Relaxed structures: In0.25Ga0.75As/In0.375Al0.4375Ga0.1875As0.75P0.25 on InP(001)

Each layer is strained to the substrate's lattice, and an alloy is one quasirandom cell.

Bulk In0.375Al0.4375Ga0.1875As0.75P0.25, strained in its (001) plane (7 Al, 12 As, 3 Ga, 6 In and 4 P atoms), relaxed in r2SCAN+rVV10:
32
Lattice="8.3226 0 0 0 8.3226 0 0 0 11.2863" pbc="T T T"
In 8.318 4.167 0.733
In 0.005 8.321 0.721
In 4.16 0.042 0.761
Al 4.162 4.14 0.767
As 2.176 4.162 2.21
As 6.14 4.165 2.223
As 2.072 8.31 2.321
As 6.255 8.306 2.337
Ga 2.108 2.106 3.577
Al 6.218 2.111 3.579
Ga 2.109 6.202 3.648
Al 6.217 6.195 3.665
As 0.006 2.198 4.853
P 0.01 6.123 4.898
As 4.157 2.084 4.962
P 4.153 6.227 4.999
Al 0.053 4.178 6.293
Al 4.113 4.182 6.307
In 0.002 8.308 6.266
Al 4.153 8.293 6.279
P 2.079 4.092 7.608
As 6.248 4.089 7.595
As 2.18 0.074 7.721
As 6.134 0.077 7.716
Al 6.214 2.123 9.082
Ga 2.111 2.16 9.051
In 2.073 6.171 9.116
In 6.246 6.206 9.144
As 0.006 2.093 10.394
As 4.158 2.205 10.504
P 0.006 6.238 10.57
As 4.151 6.139 10.682

A superlattice of the two layers (10 Al, 42 As, 22 Ga, 16 In and 6 P atoms), relaxed in r2SCAN:
96
Lattice="8.3226 0 0 0 8.3226 0 0 0 33.8592" pbc="T T T"
In 8.281 8.275 0.644
Ga 4.199 4.209 0.683
Ga 8.284 4.214 0.664
Ga 4.204 8.272 0.683
As 2.075 4.182 1.951
As 2.169 8.304 2.02
As 6.244 4.176 2.122
As 6.158 8.312 2.191
In 2.092 2.1 3.518
Ga 6.225 2.096 3.538
Ga 6.226 6.23 3.534
In 2.093 6.224 3.555
As 4.249 2.09 5.014
As 8.231 2.08 4.99
As 4.271 6.232 5.003
As 8.21 6.243 4.979
Ga 4.211 4.174 6.349
Ga 8.265 4.174 6.343
Ga 8.268 8.31 6.347
Ga 4.213 8.309 6.355
As 2.087 4.248 7.624
As 2.078 8.234 7.647
As 6.243 0.004 7.782
As 6.228 4.159 7.76
In 2.097 2.092 9.115
Ga 6.229 2.096 9.127
Ga 2.094 6.227 9.093
Ga 6.231 6.229 9.115
As 8.313 6.162 10.443
As 8.217 2.164 10.532
As 4.177 6.245 10.507
As 4.269 2.076 10.593
Ga 4.208 4.178 11.905
Ga 8.268 4.183 11.909
Ga 4.217 8.306 11.927
In 8.268 8.302 11.961
As 2.079 4.16 13.164
As 2.197 0.003 13.287
As 6.231 4.182 13.365
As 6.124 8.309 13.486
In 2.115 2.12 14.788
Ga 6.198 2.117 14.793
In 2.121 6.204 14.778
Ga 6.193 6.21 14.807
As 8.221 2.079 16.192
As 8.227 6.241 16.167
As 4.256 2.193 16.314
As 4.251 6.133 16.3
Al 4.203 4.176 17.761
In 8.283 4.176 17.753
In 4.205 8.311 17.767
In 8.276 8.305 17.758
As 2.184 4.181 19.171
As 6.133 4.186 19.267
As 2.079 8.291 19.286
As 6.244 8.288 19.402
Ga 2.118 2.106 20.536
Al 6.211 2.114 20.592
Ga 2.111 6.201 20.642
Al 6.217 6.192 20.71
As 0.02 2.199 21.829
P 0.022 6.122 21.904
As 4.146 2.087 21.955
P 4.142 6.225 22.009
Al 0.061 4.172 23.281
Al 4.107 4.179 23.302
In 0.008 8.314 23.253
Al 4.147 8.295 23.27
P 2.078 4.09 24.597
As 6.251 4.086 24.575
As 2.18 0.075 24.709
As 6.135 0.076 24.697
Ga 2.109 2.161 26.029
Al 6.215 2.121 26.061
In 2.072 6.171 26.097
In 6.248 6.204 26.127
As 0.009 2.094 27.366
As 4.155 2.206 27.474
P 0.01 6.236 27.552
As 4.147 6.139 27.662
In 0.019 0.005 28.977
In 4.149 0.05 29.016
Al 4.156 4.134 29.023
In 0.004 4.161 28.995
As 2.181 4.153 30.484
As 6.139 4.156 30.46
As 2.074 8.32 30.601
As 6.256 8.316 30.563
Al 6.225 2.107 31.816
Ga 2.111 2.111 31.875
Ga 2.118 6.199 31.912
Al 6.219 6.202 31.862
As 8.301 2.193 33.128
P 8.302 6.127 33.096
As 4.196 2.08 33.228
P 4.196 6.235 33.21
